Relaxed structures from a DFT study of Hf on Al's site in InAl7N8 (Cm)

They can include metastable forms and reference structures, such as a clean host or a free molecule. Learned potentials proposed many of the starting structures, and made any amorphous part.

A periodic cell (Al27HfIn4N32, charge +1), relaxed in r2SCAN:
64
Lattice="-5.0701 6.3149 5.4776 5.0701 6.3149 -5.4776 -5.1002 6.3149 -5.4806" pbc="T T T"
Al 0.009 11.003 -8.221
N -0.744 9.481 -7.442
Al -2.627 9.416 -7.305
Hf -2.553 12.63 -7.32
N -0.505 12.63 -7.286
Al -2.626 15.845 -7.305
N -2.982 6.315 -5.478
N -3.17 9.477 -5.455
In -0.007 9.479 -5.489
N 2.102 9.499 -5.485
N -3.171 15.783 -5.456
Al -0.038 6.315 -5.442
N 1.918 6.316 -5.439
Al -5.121 9.471 -5.445
N -3.018 12.631 -5.362
Al -5.122 15.791 -5.444
Al 2.537 7.927 -4.575
N -0.681 7.787 -4.485
Al -2.551 7.889 -4.54
N -5.758 8 -4.466
N -5.755 10.925 -4.455
Al -2.551 11.023 -4.474
N -0.675 11.166 -4.464
Al -2.551 14.239 -4.473
N -5.755 14.336 -4.454
N -5.758 17.261 -4.465
N 1.846 4.642 -2.779
N 1.848 7.989 -2.778
N -3.163 4.718 -2.725
Al -0.07 4.716 -2.745
Al -5.06 7.942 -2.745
N -3.162 7.914 -2.725
Al -0.07 7.915 -2.745
Al -5.108 11.035 -2.713
N -3.197 11.025 -2.688
Al -0.025 11.076 -2.717
Al -5.108 14.225 -2.712
N -3.197 14.236 -2.688
N -0.678 6.316 -1.97
N -5.813 9.464 -1.965
N -0.735 12.63 -1.962
N -0.592 3.146 -1.81
Al -2.504 3.161 -1.823
Al -2.597 6.315 -1.831
Al -2.503 9.47 -1.822
N -0.591 9.484 -1.809
Al -7.586 12.63 -1.827
N -5.667 12.63 -1.813
Al -2.617 12.63 -1.821
N -3.12 6.316 0.033
In -0.051 6.315 0.029
N -2.967 9.448 -0.007
In -5.077 9.467 -0.011
Al -5.053 6.315 0.078
Al -2.533 11.02 0.902
Al -7.621 11.056 0.938
Al -2.532 4.733 0.966
N -5.744 7.78 1.014
Al -2.532 7.898 0.966
N -5.751 11.158 0.993
N -3.182 4.777 2.763
Al -5.095 7.869 2.761
N -3.182 7.854 2.763
In -5.06 6.315 5.463

A periodic cell (Al27HfIn4N32, charge -1), relaxed in r2SCAN:
64
Lattice="-5.0701 6.3149 5.4776 5.0701 6.3149 -5.4776 -5.1002 6.3149 -5.4806" pbc="T T T"
Al -0.041 11.008 -8.23
N -0.753 9.465 -7.456
Al -2.63 9.427 -7.305
N -0.516 12.63 -7.345
Al -2.631 15.834 -7.303
Hf -2.706 12.63 -7.244
In -5.099 6.316 -5.471
N -2.992 6.315 -5.46
In 0.028 9.45 -5.518
N 2.122 9.503 -5.49
Al -0.036 6.315 -5.439
N 1.926 6.316 -5.443
Al -5.121 9.539 -5.438
N -3.157 9.49 -5.446
Al -0.256 12.63 -5.359
Al -5.121 15.723 -5.439
N -3.157 15.771 -5.444
N -2.363 12.632 -5.242
Al 2.542 7.938 -4.573
N -0.676 7.79 -4.503
Al -2.549 7.891 -4.522
N -5.757 8.031 -4.491
N -5.779 11 -4.473
N -5.775 14.259 -4.476
N -5.757 17.23 -4.493
Al -2.451 10.995 -4.434
N -0.572 11.038 -4.383
Al -2.449 14.266 -4.434
N 1.834 4.623 -2.809
Al -5.111 7.939 -2.751
N 1.834 8.007 -2.807
N -3.231 4.671 -2.742
Al -0.114 4.766 -2.718
Al -0.115 7.867 -2.721
N -3.231 7.961 -2.743
N -3.197 11.029 -2.681
Al 0.021 11.048 -2.671
Al -5.117 11.053 -2.746
Al -5.115 14.207 -2.747
N -3.195 14.233 -2.681
N -0.977 6.317 -2.137
N -5.824 9.48 -1.975
N -0.714 12.63 -1.954
Al -2.504 3.171 -1.824
N -0.593 3.165 -1.791
Al -2.778 6.316 -1.835
Al -2.505 9.461 -1.825
N -0.593 9.467 -1.793
Al -7.57 12.63 -1.803
N -5.657 12.631 -1.804
Al -2.603 12.631 -1.827
In 0.062 6.312 -0.183
N -3.25 6.316 0.038
N -2.947 9.443 -0.014
In -5.04 9.498 -0.039
Al -2.562 4.783 0.945
Al -2.56 7.848 0.944
Al -2.528 11.008 0.904
Al -7.619 11.055 0.956
N -5.746 11.156 0.976
N -5.64 7.908 1.097
N -3.152 4.783 2.793
N -3.151 7.847 2.793
Al -5.048 7.898 2.808

A periodic cell (Al27HfIn4N32, charge -1, atomic moments summing to 1.2 μB), relaxed in r2SCAN:
64
Lattice="-5.0701 6.3149 5.4776 5.0701 6.3149 -5.4776 -5.1002 6.3149 -5.4806" pbc="T T T"
Al -0.055 11.023 -8.212
N -0.744 9.466 -7.441
Al -2.625 9.435 -7.325
N -0.546 12.63 -7.279
Al -2.625 15.826 -7.326
Hf -2.783 12.63 -7.218
N -2.979 6.316 -5.47
N 1.932 6.316 -5.458
Al -5.1 9.531 -5.453
N -3.143 9.478 -5.452
In 0.012 9.465 -5.493
N 2.115 9.517 -5.498
Al -5.1 15.73 -5.453
N -3.143 15.782 -5.452
Al -0.029 6.315 -5.424
Al -0.058 12.63 -5.412
N -2.857 12.63 -5.166
Al 2.561 7.94 -4.595
N -0.672 7.793 -4.478
Al -2.544 7.888 -4.526
N -5.737 8.026 -4.495
N -5.763 10.971 -4.452
N -5.763 14.289 -4.452
N -5.737 17.235 -4.495
Al -2.511 11.006 -4.433
N -0.63 11.129 -4.439
Al -2.511 14.255 -4.433
N 1.863 4.588 -2.872
N 1.863 8.043 -2.872
N -3.221 4.701 -2.739
Al -0.042 4.734 -2.703
Al -5.125 7.923 -2.734
N -3.221 7.93 -2.739
Al -0.042 7.897 -2.702
Al -5.104 11.043 -2.724
N -3.193 11.007 -2.66
Al -0.003 11.067 -2.706
Al -5.104 14.218 -2.724
N -3.193 14.254 -2.66
N -0.861 6.315 -2.093
N -5.814 9.479 -1.963
N -0.722 12.63 -1.962
N -0.596 3.14 -1.81
Al -2.505 3.184 -1.825
Al -2.694 6.316 -1.848
Al -2.505 9.447 -1.824
N -0.597 9.491 -1.81
Al -7.571 12.63 -1.814
N -5.655 12.63 -1.8
Al -2.61 12.63 -1.831
In 0.032 6.315 -0.099
N -3.173 6.316 0.03
N -2.955 9.429 -0.021
In -5.058 9.481 -0.015
In -10.157 12.631 -0.009
Al -2.509 11.006 0.883
Al -2.531 4.758 0.957
N -5.7 7.817 1.038
Al -2.531 7.873 0.957
Al -7.614 11.058 0.952
N -5.742 11.153 1
N -3.166 4.788 2.777
N -3.166 7.843 2.777
Al -5.073 7.879 2.772

A periodic cell (Al27HfIn4N32, charge -3), relaxed in r2SCAN:
64
Lattice="-5.0701 6.3149 5.4776 5.0701 6.3149 -5.4776 -5.1002 6.3149 -5.4806" pbc="T T T"
Al -0.084 11.015 -8.235
N -0.754 9.46 -7.439
N -0.516 12.629 -7.357
Al -2.633 9.446 -7.326
Al -2.632 15.813 -7.325
Hf -2.863 12.63 -7.169
In -5.099 6.315 -5.47
N 1.943 6.315 -5.466
In 0.012 9.427 -5.493
N 2.105 9.515 -5.521
Al -5.087 9.64 -5.467
Al -5.086 15.62 -5.467
N -2.988 6.315 -5.444
Al -0.021 6.315 -5.389
N -3.119 9.452 -5.444
Al -0.315 12.63 -5.398
N -3.119 15.808 -5.443
N -2.377 12.63 -5.244
Al 2.576 7.958 -4.601
Al -2.532 7.877 -4.492
N -5.726 8.067 -4.532
Al -2.49 10.999 -4.469
Al -2.49 14.26 -4.469
N -5.726 17.192 -4.532
N -0.663 7.778 -4.446
N -5.863 10.992 -4.414
N -0.59 11.041 -4.386
N -5.863 14.267 -4.415
N 1.864 4.577 -2.897
N 1.863 8.052 -2.897
Al -5.155 7.929 -2.757
N -3.265 4.665 -2.742
N -3.265 7.965 -2.742
N -3.223 11.031 -2.701
Al -0.006 11.048 -2.671
Al -5.144 11.056 -2.736
Al -5.145 14.203 -2.737
N -3.223 14.229 -2.701
Al -0.05 4.763 -2.62
Al -0.051 7.867 -2.621
N -1.019 6.315 -2.156
N -5.824 9.484 -1.961
N -0.734 12.629 -1.958
N -0.63 3.137 -1.798
Al -2.526 3.171 -1.844
Al -2.812 6.315 -1.836
Al -2.527 9.459 -1.845
N -0.631 9.493 -1.798
Al -7.581 12.63 -1.786
N -5.664 12.63 -1.763
Al -2.62 12.63 -1.848
In 0.046 6.314 -0.193
N -3.284 6.315 0.045
N -2.965 9.429 -0.044
In -5.057 9.518 -0.016
Al -2.495 10.986 0.876
Al -2.607 4.777 0.961
Al -2.607 7.853 0.96
Al -7.602 11.068 0.986
N -5.733 11.166 1.032
N -5.66 7.904 1.092
N -3.184 4.792 2.821
N -3.185 7.837 2.82
Al -5.077 7.897 2.807

A periodic cell (Al27HfIn4N32, charge -2, atomic moments summing to 0.5 μB), relaxed in r2SCAN:
64
Lattice="-5.0701 6.3149 5.4776 5.0701 6.3149 -5.4776 -5.1002 6.3149 -5.4806" pbc="T T T"
Al -0.054 11.017 -8.225
N -0.748 9.465 -7.446
Al -2.627 9.44 -7.32
N -0.49 12.63 -7.344
Al -2.627 15.82 -7.32
Hf -2.782 12.63 -7.191
In -5.095 6.316 -5.471
N -2.987 6.316 -5.456
N 1.937 6.315 -5.464
In 0.03 9.437 -5.51
N 2.121 9.506 -5.506
Al -0.025 6.316 -5.421
N -3.138 9.477 -5.447
Al -5.104 9.572 -5.445
Al -0.279 12.63 -5.38
Al -5.104 15.689 -5.446
N -3.138 15.784 -5.447
N -2.361 12.63 -5.222
Al 2.561 7.942 -4.585
N -0.668 7.785 -4.483
Al -2.538 7.887 -4.514
N -5.738 8.042 -4.507
N -5.738 17.219 -4.507
N -5.813 10.988 -4.444
Al -2.459 10.997 -4.446
N -0.569 11.035 -4.385
N -5.813 14.273 -4.444
Al -2.459 14.263 -4.446
N 1.849 4.594 -2.864
N 1.85 8.037 -2.864
N -3.235 4.67 -2.745
Al -0.073 4.761 -2.687
Al -5.124 7.928 -2.748
Al -0.073 7.87 -2.686
N -3.235 7.962 -2.745
N -3.201 11.024 -2.689
Al 0.016 11.047 -2.674
Al -5.122 11.051 -2.741
Al -5.122 14.209 -2.741
N -3.201 14.237 -2.689
N -0.981 6.315 -2.152
N -5.818 9.481 -1.969
N -0.716 12.63 -1.957
Al -2.507 3.175 -1.831
N -0.601 3.154 -1.792
Al -2.78 6.316 -1.837
Al -2.507 9.457 -1.831
N -0.601 9.477 -1.792
Al -7.57 12.63 -1.798
N -5.656 12.63 -1.79
Al -2.606 12.63 -1.843
In 0.028 6.315 -0.169
N -3.256 6.316 0.041
N -2.949 9.44 -0.028
In -5.04 9.508 -0.032
Al -2.509 11.004 0.892
Al -2.578 4.778 0.95
Al -2.578 7.853 0.95
Al -7.608 11.059 0.964
N -5.739 11.161 0.994
N -5.64 7.911 1.092
N -3.16 4.789 2.804
N -3.16 7.843 2.804
Al -5.054 7.899 2.804

A periodic cell (Al27HfIn4N32, atomic moments summing to 0.5 μB), relaxed in r2SCAN:
64
Lattice="-5.0701 6.3149 5.4776 5.0701 6.3149 -5.4776 -5.1002 6.3149 -5.4806" pbc="T T T"
Al 0.011 11.022 -8.211
N -0.743 9.484 -7.435
Hf -2.572 12.631 -7.442
Al -2.632 9.415 -7.299
N -0.466 12.631 -7.257
Al -2.632 15.846 -7.299
N -2.997 6.316 -5.473
Al -0.058 6.316 -5.456
In 5.06 6.316 -5.475
N -3.165 9.481 -5.453
In 0.016 9.467 -5.48
N 2.12 9.458 -5.457
In -5.1 12.631 -5.464
N -3.165 15.781 -5.453
Al -5.112 9.488 -5.45
N -2.979 12.631 -5.359
Al -5.112 15.774 -5.45
N -0.701 7.786 -4.488
Al 2.571 7.842 -4.519
Al -2.566 7.894 -4.534
N -5.711 8.031 -4.472
N -5.753 10.94 -4.463
Al -2.537 11.036 -4.487
N -0.658 11.156 -4.456
Al -2.537 14.226 -4.487
N -5.753 14.322 -4.463
N -5.711 17.23 -4.472
N 1.784 4.589 -2.763
N 1.784 8.043 -2.763
N -3.154 4.71 -2.708
Al -0.1 4.705 -2.745
Al -5.059 7.925 -2.733
N -3.154 7.922 -2.708
Al -0.1 7.927 -2.745
Al -5.111 11.032 -2.72
N -3.201 11.021 -2.703
Al -0.023 11.076 -2.711
Al -5.111 14.23 -2.72
N -3.201 14.241 -2.703
N -0.686 6.316 -1.964
N -5.813 9.462 -1.957
N -0.739 12.631 -1.957
Al -2.509 3.143 -1.803
N -0.606 3.138 -1.805
Al -2.607 6.316 -1.814
Al -2.509 9.489 -1.803
N -0.606 9.494 -1.805
Al -7.597 12.631 -1.824
N -5.685 12.631 -1.828
Al -2.63 12.631 -1.84
N -3.122 6.316 0.048
In -5.054 9.479 -0.002
N -2.95 9.488 0.021
N -3.201 12.631 -0.025
Al -5.065 6.316 0.076
Al -7.636 11.053 0.944
Al -2.53 4.725 0.966
N -5.728 7.791 1.021
Al -2.53 7.907 0.966
Al -2.499 11.105 0.958
N -5.771 11.161 0.99
N -3.181 4.78 2.771
Al -5.094 7.871 2.767
N -3.181 7.852 2.771

A periodic cell (Al27HfIn4N32, charge +1), relaxed in r2SCAN:
64
Lattice="-5.0701 6.3149 5.4776 5.0701 6.3149 -5.4776 -5.1002 6.3149 -5.4806" pbc="T T T"
Al -0.035 11.035 -8.198
Al -2.628 9.505 -7.361
N -0.741 9.471 -7.442
Al -2.521 12.627 -7.297
N -0.606 12.617 -7.281
Al -2.63 15.791 -7.295
Al 0.009 6.292 -5.46
N 1.949 6.315 -5.458
In 0.032 9.499 -5.512
N 2.141 9.463 -5.475
N -3.219 9.598 -5.528
In -5.089 12.636 -5.48
N -2.983 12.656 -5.474
Al -0.039 12.63 -5.43
Al -5.12 15.775 -5.43
N -3.176 15.768 -5.448
N -0.604 7.781 -4.469
Hf -2.62 7.907 -4.519
Al 2.567 7.892 -4.517
N -5.683 8.009 -4.464
N -5.764 10.953 -4.46
Al -2.55 11.108 -4.523
N -0.676 11.151 -4.469
Al -2.549 14.211 -4.52
N -5.768 14.315 -4.461
N -5.755 17.243 -4.457
N -3.189 4.722 -2.71
Al -0.025 4.763 -2.731
N 1.886 4.78 -2.73
Al -5.151 7.908 -2.67
Al 0.017 7.877 -2.693
N 1.922 7.877 -2.712
Al -5.104 11.029 -2.724
N -3.187 11.024 -2.714
Al -0.021 11.06 -2.729
Al -5.11 14.223 -2.726
N -3.197 14.226 -2.716
N -3.231 7.91 -2.565
N -0.727 6.323 -1.964
N -5.819 9.484 -1.952
N -0.727 12.627 -1.988
Al -7.584 12.602 -1.877
Al -2.503 3.148 -1.84
N -0.591 3.163 -1.836
Al -2.608 6.283 -1.766
Al -2.495 9.501 -1.766
N -0.58 9.469 -1.807
N -5.665 12.626 -1.813
Al -2.611 12.635 -1.841
N -8.081 12.525 -0.053
Al -0.072 3.199 0.006
In -5.076 9.467 -0.003
N -2.966 9.481 0.042
In -0.048 12.592 -0.035
N -3.16 6.3 0.059
Al -2.534 4.728 0.965
N -5.742 7.783 1.013
Al -2.541 7.891 0.965
Al -7.618 10.996 0.959
Al -2.532 11.055 0.964
N -5.746 11.173 1.004
Al -5.089 7.878 2.75
N -3.183 4.735 2.753
N -3.174 7.875 2.778

A periodic cell (Al27HfIn4N32, charge -1), relaxed in r2SCAN:
64
Lattice="-5.0701 6.3149 5.4776 5.0701 6.3149 -5.4776 -5.1002 6.3149 -5.4806" pbc="T T T"
Al -0.05 11.067 -8.241
N -0.747 9.483 -7.472
Al -2.633 9.497 -7.361
Al -2.542 12.639 -7.285
N -0.628 12.625 -7.266
Al -2.645 15.8 -7.293
N 1.809 6.312 -5.462
In -0.048 9.482 -5.507
N 2.038 9.489 -5.502
N -3.235 9.602 -5.528
In -5.108 12.641 -5.468
N -3.002 12.654 -5.46
In -5.03 6.444 -5.427
Al -0.048 12.622 -5.425
N -3.189 15.768 -5.442
Hf -2.74 7.836 -4.574
Al 2.389 7.89 -4.517
N -5.787 10.948 -4.489
Al -2.56 11.1 -4.52
N -0.691 11.16 -4.459
Al -2.546 14.21 -4.517
N -5.761 14.353 -4.495
N -5.791 17.307 -4.494
N -0.615 7.799 -4.432
N -5.975 8.12 -4.364
Al -5.097 11.017 -2.763
Al -5.081 14.249 -2.77
N -3.195 4.727 -2.731
Al -0.001 4.735 -2.67
N 1.902 4.782 -2.706
Al -5.216 7.918 -2.697
Al -0.031 7.876 -2.685
N 1.854 7.876 -2.658
N -3.19 11.011 -2.726
Al -0.053 11.079 -2.702
N -3.18 14.245 -2.726
N -3.27 7.918 -2.562
N -5.58 12.64 -1.988
N -0.751 6.306 -1.943
N -5.829 9.509 -1.918
Al -7.503 12.585 -1.944
N -0.773 12.611 -1.923
N -0.613 3.144 -1.799
Al -2.525 3.16 -1.832
Al -2.636 6.29 -1.782
Al -2.509 9.498 -1.78
N -0.601 9.476 -1.807
Al -2.662 12.633 -1.796
N -7.374 12.41 -0.15
Al -0.13 3.13 0.038
In -5.044 9.421 0.004
N -2.953 9.486 0.033
Al -0.041 9.521 0.038
Al -5.356 12.553 -0.004
N -3.17 6.31 0.053
Al -2.562 4.712 0.946
Al -2.573 11.106 0.938
N -5.742 7.757 1.038
Al -2.532 7.905 0.954
Al -7.527 10.96 0.955
N -5.653 11.031 1.102
N -3.208 4.734 2.734
Al -5.104 7.845 2.803
N -3.171 7.87 2.757

A periodic cell (Al27HfIn4N32, charge -1, atomic moments summing to 1.2 μB), relaxed in r2SCAN:
64
Lattice="-5.0701 6.3149 5.4776 5.0701 6.3149 -5.4776 -5.1002 6.3149 -5.4806" pbc="T T T"
Al -0.032 11.075 -8.236
N -0.741 9.491 -7.471
Al -2.631 9.516 -7.344
Al -2.54 12.639 -7.288
N -0.628 12.618 -7.256
Al -2.641 15.785 -7.297
N 1.881 6.322 -5.456
In -5.054 6.395 -5.456
In -0.066 9.464 -5.496
N 2.044 9.473 -5.498
N -3.215 9.683 -5.53
In -5.092 12.626 -5.478
N -2.988 12.668 -5.46
Al -0.039 12.626 -5.418
N -3.178 15.736 -5.441
Al -5.122 15.802 -5.438
Hf -2.829 7.832 -4.567
N -0.664 7.75 -4.47
Al 2.46 7.909 -4.512
N -5.778 10.94 -4.484
Al -2.547 11.116 -4.515
N -0.677 11.16 -4.455
Al -2.539 14.206 -4.508
N -5.761 14.325 -4.48
N -5.766 17.277 -4.493
N -5.881 8.109 -4.385
N -3.185 4.723 -2.718
Al -0.026 4.755 -2.717
N 1.886 4.789 -2.726
Al -5.146 7.884 -2.692
Al -0.048 7.87 -2.714
N 1.855 7.874 -2.688
Al -5.11 11.01 -2.745
N -3.195 11.035 -2.71
Al -0.027 11.067 -2.713
Al -5.105 14.234 -2.743
N -3.195 14.231 -2.715
N -3.234 7.965 -2.493
N -0.743 6.31 -1.949
N -5.826 9.479 -1.931
Al -7.558 12.574 -1.926
N -5.639 12.626 -1.876
N -0.748 12.603 -1.946
Al -2.528 3.158 -1.83
N -0.62 3.167 -1.835
Al -2.628 6.311 -1.782
Al -2.493 9.518 -1.762
N -0.584 9.476 -1.807
Al -2.625 12.636 -1.814
N -7.9 12.366 -0.164
Al -0.056 3.141 -0.003
In -5.056 9.443 0.001
Al -5.158 12.594 0.012
N -3.163 6.306 0.057
N -2.957 9.502 0.053
Al -2.551 4.706 0.934
Al -7.59 10.964 0.948
N -5.73 7.772 1.047
Al -2.533 7.905 0.956
N -5.715 11.12 1.028
Al -2.536 11.09 0.957
N -3.191 4.715 2.712
Al -5.082 7.859 2.815
N -3.157 7.877 2.761

A periodic cell (Al27HfIn4N32, charge -3), relaxed in r2SCAN:
64
Lattice="-5.0701 6.3149 5.4776 5.0701 6.3149 -5.4776 -5.1002 6.3149 -5.4806" pbc="T T T"
Al -0.011 11.112 -8.296
N -0.722 9.502 -7.508
Al -2.606 9.51 -7.354
Al -2.527 12.638 -7.273
Al -2.627 15.807 -7.287
N -0.62 12.615 -7.239
N 1.801 6.304 -5.469
In -0.077 9.447 -5.523
N 2.031 9.447 -5.484
N -3.176 9.661 -5.538
In -5.083 12.59 -5.454
In -4.983 6.402 -5.441
Al -0.023 12.619 -5.406
N -2.972 12.678 -5.442
N -3.178 15.793 -5.432
Hf -2.829 7.725 -4.637
Al 2.412 7.87 -4.501
N -5.773 10.87 -4.522
Al -2.526 11.095 -4.523
N -0.657 11.149 -4.466
Al -2.515 14.231 -4.496
N -5.745 14.337 -4.539
N -5.864 17.245 -4.497
N -0.613 7.789 -4.416
N -5.945 8.08 -4.346
Al -5.093 10.982 -2.793
Al -5.078 14.262 -2.805
N -3.169 4.691 -2.665
Al -0.014 4.723 -2.658
N 1.891 4.793 -2.7
Al -5.14 7.861 -2.707
Al -0.036 7.869 -2.691
N -3.196 10.991 -2.741
Al -0.048 11.074 -2.706
N -3.183 14.251 -2.725
N 1.859 7.875 -2.64
N -3.223 7.94 -2.527
N -5.546 12.633 -2.067
Al -7.495 12.615 -1.982
N -0.84 12.562 -1.966
N -0.736 6.302 -1.928
N -5.817 9.477 -1.93
Al -2.51 3.142 -1.806
N -0.616 3.135 -1.805
Al -2.626 6.298 -1.794
Al -2.497 9.493 -1.795
N -0.583 9.476 -1.808
Al -2.693 12.615 -1.821
N -7.277 12.426 -0.227
Al -0.019 3.025 -0.005
In -5.075 9.43 0.017
N -2.979 9.491 0.013
Al -0.034 9.526 0.03
Al -5.37 12.566 -0.007
N -3.145 6.293 0.055
Al -2.545 4.674 0.928
Al -2.518 7.916 0.915
Al -2.602 11.088 0.942
Al -7.607 11.067 0.962
N -5.711 7.75 1.077
N -5.68 11.044 1.124
N -3.196 4.734 2.72
N -3.129 7.896 2.703
Al -5.058 7.809 2.899

A periodic cell (Al27HfIn4N32, charge -2, atomic moments summing to 0.5 μB), relaxed in r2SCAN:
64
Lattice="-5.0701 6.3149 5.4776 5.0701 6.3149 -5.4776 -5.1002 6.3149 -5.4806" pbc="T T T"
Al -0.039 11.087 -8.258
N -0.741 9.496 -7.481
Al -2.628 9.509 -7.347
Al -2.539 12.644 -7.277
N -0.628 12.624 -7.253
Al -2.643 15.809 -7.288
N 1.804 6.316 -5.46
In -5.049 6.422 -5.454
In -0.071 9.46 -5.504
N 2.031 9.478 -5.495
N -3.22 9.644 -5.528
In -5.098 12.626 -5.459
Al -0.04 12.623 -5.416
N -2.992 12.667 -5.448
N -3.188 15.777 -5.433
Hf -2.805 7.77 -4.605
Al 2.403 7.891 -4.509
N -5.787 10.924 -4.501
Al -2.549 11.096 -4.519
N -0.681 11.158 -4.465
Al -2.538 14.22 -4.506
N -5.76 14.35 -4.51
N -5.825 17.282 -4.491
N -0.616 7.796 -4.421
N -5.956 8.115 -4.355
Al -5.101 11.009 -2.772
Al -5.087 14.26 -2.781
N -3.186 4.722 -2.708
Al -0.005 4.732 -2.659
N 1.896 4.792 -2.699
Al -5.177 7.897 -2.697
Al -0.039 7.877 -2.688
N 1.854 7.881 -2.651
N -3.2 11.009 -2.728
Al -0.058 11.081 -2.707
N -3.19 14.256 -2.725
N -3.252 7.941 -2.525
N -5.572 12.644 -2.016
N -0.823 12.595 -1.961
N -0.744 6.306 -1.931
N -5.83 9.5 -1.923
Al -7.509 12.599 -1.949
N -0.62 3.142 -1.8
Al -2.524 3.16 -1.821
Al -2.633 6.307 -1.783
Al -2.505 9.499 -1.786
N -0.594 9.484 -1.803
Al -2.689 12.632 -1.807
N -7.329 12.397 -0.177
Al -0.078 3.1 0.021
In -5.052 9.426 0.004
N -2.962 9.495 0.029
Al -0.041 9.526 0.038
Al -5.376 12.563 0.001
N -3.163 6.307 0.058
Al -2.561 4.7 0.941
Al -2.53 7.916 0.942
Al -2.589 11.103 0.945
N -5.733 7.76 1.049
Al -7.546 10.992 0.961
N -5.655 11.031 1.118
N -3.209 4.74 2.728
N -3.158 7.885 2.739
Al -5.093 7.834 2.836

A periodic cell (Al27HfIn4N32, atomic moments summing to 0.5 μB), relaxed in r2SCAN:
64
Lattice="-5.0701 6.3149 5.4776 5.0701 6.3149 -5.4776 -5.1002 6.3149 -5.4806" pbc="T T T"
Al -0.033 11.034 -8.192
Al -2.637 9.502 -7.367
N -0.74 9.471 -7.427
Al -2.526 12.609 -7.284
N -0.619 12.608 -7.278
Al -2.634 15.792 -7.286
N -3.29 9.61 -5.585
N 1.952 6.313 -5.461
In 0.01 9.483 -5.469
N 2.129 9.464 -5.474
In -5.066 12.623 -5.473
N -2.962 12.616 -5.45
Al -5.103 15.779 -5.421
N -3.162 15.761 -5.435
N -0.56 7.736 -4.471
Al 2.553 7.885 -4.519
N -5.698 8.007 -4.467
Hf -2.633 8.015 -4.451
N -5.781 10.952 -4.462
Al -2.512 11.02 -4.485
N -0.629 11.186 -4.468
Al -2.536 14.196 -4.521
N -5.748 14.311 -4.46
N -5.74 17.254 -4.456
N 1.891 4.773 -2.751
N -3.187 4.72 -2.712
Al -0.023 4.762 -2.739
Al -5.181 7.9 -2.666
Al 0.023 7.881 -2.703
N 1.934 7.868 -2.699
Al -5.115 11.039 -2.725
N -3.218 11.069 -2.693
Al -0.005 11.067 -2.723
Al -5.104 14.224 -2.72
N -3.191 14.23 -2.716
N -3.291 7.878 -2.524
N -0.721 6.322 -1.954
N -0.716 12.634 -1.971
N -0.611 3.164 -1.85
N -5.826 9.488 -1.95
Al -2.455 9.501 -1.863
Al -7.577 12.612 -1.863
Al -2.516 3.152 -1.841
Al -2.608 6.28 -1.767
N -0.526 9.476 -1.786
N -5.665 12.633 -1.822
Al -2.606 12.643 -1.832
N -8.035 12.532 -0.056
Al -0.101 3.201 -0.009
Al -5.094 6.326 0.039
In -5.032 9.467 -0.02
N -2.927 9.483 -0.006
Al -5.067 12.595 0.013
In 0.014 12.605 -0.024
N -3.149 6.303 0.055
Al -2.521 7.898 0.942
Al -7.601 11.01 0.947
Al -2.515 11.056 0.939
Al -2.546 4.731 0.966
N -5.728 7.793 1.002
N -5.728 11.148 0.997
Al -5.087 7.881 2.743
N -3.172 4.741 2.758
N -3.17 7.878 2.753

A periodic cell (Al27HfIn4N32, charge +1), relaxed in r2SCAN:
64
Lattice="-5.0701 6.3149 5.4776 5.0701 6.3149 -5.4776 -5.1002 6.3149 -5.4806" pbc="T T T"
Al -0.032 10.98 -8.199
N -0.749 9.447 -7.445
Al -2.629 9.463 -7.318
Al -2.57 12.584 -7.276
Al -2.688 15.826 -7.276
N -0.647 12.505 -7.22
N -2.967 6.324 -5.474
Al -0.033 6.319 -5.45
N 1.912 6.306 -5.46
N -3.169 9.471 -5.458
In -0.01 9.486 -5.503
N 2.1 9.486 -5.481
In -5.099 12.637 -5.472
N -2.994 12.627 -5.453
Al -0.031 12.598 -5.39
Al -5.122 15.786 -5.423
N -3.18 15.795 -5.43
Al -2.501 7.9 -4.556
Al 2.481 7.895 -4.563
N -5.799 8.01 -4.594
N -0.634 7.79 -4.468
N -5.751 10.927 -4.462
Al -2.558 11.048 -4.518
Al -2.555 14.208 -4.521
N -5.763 14.322 -4.461
N -5.755 17.267 -4.46
N -0.686 11.14 -4.447
N -3.19 4.727 -2.711
N 1.886 4.742 -2.721
Al -0.02 4.76 -2.732
Hf -5.155 7.909 -2.709
N -3.101 7.919 -2.717
Al -0.001 7.88 -2.72
N 1.949 7.875 -2.706
N -3.193 11.03 -2.708
Al -5.101 11.096 -2.724
Al -0.021 11.071 -2.725
Al -5.101 14.225 -2.727
N -3.19 14.231 -2.715
N -0.693 6.318 -1.956
N -0.732 12.633 -1.981
N -5.866 9.599 -1.896
Al -2.504 3.158 -1.834
N -0.587 3.169 -1.844
Al -2.566 6.289 -1.808
Al -2.457 9.503 -1.812
N -0.548 9.478 -1.8
Al -7.586 12.641 -1.835
Al -2.614 12.637 -1.833
N -5.67 12.655 -1.815
Al -0.012 3.189 -0.02
N -3.152 6.312 0.028
In -5.059 9.495 0.045
N -2.952 9.475 0.003
Al -2.533 4.731 0.961
N -5.743 7.78 0.999
Al -2.536 7.895 0.958
Al -7.62 11.06 0.959
Al -2.533 11.057 0.957
N -5.748 11.184 1.014
Al -5.096 7.879 2.748
N -3.186 4.772 2.762
N -3.186 7.875 2.758
In -5.041 6.281 5.422
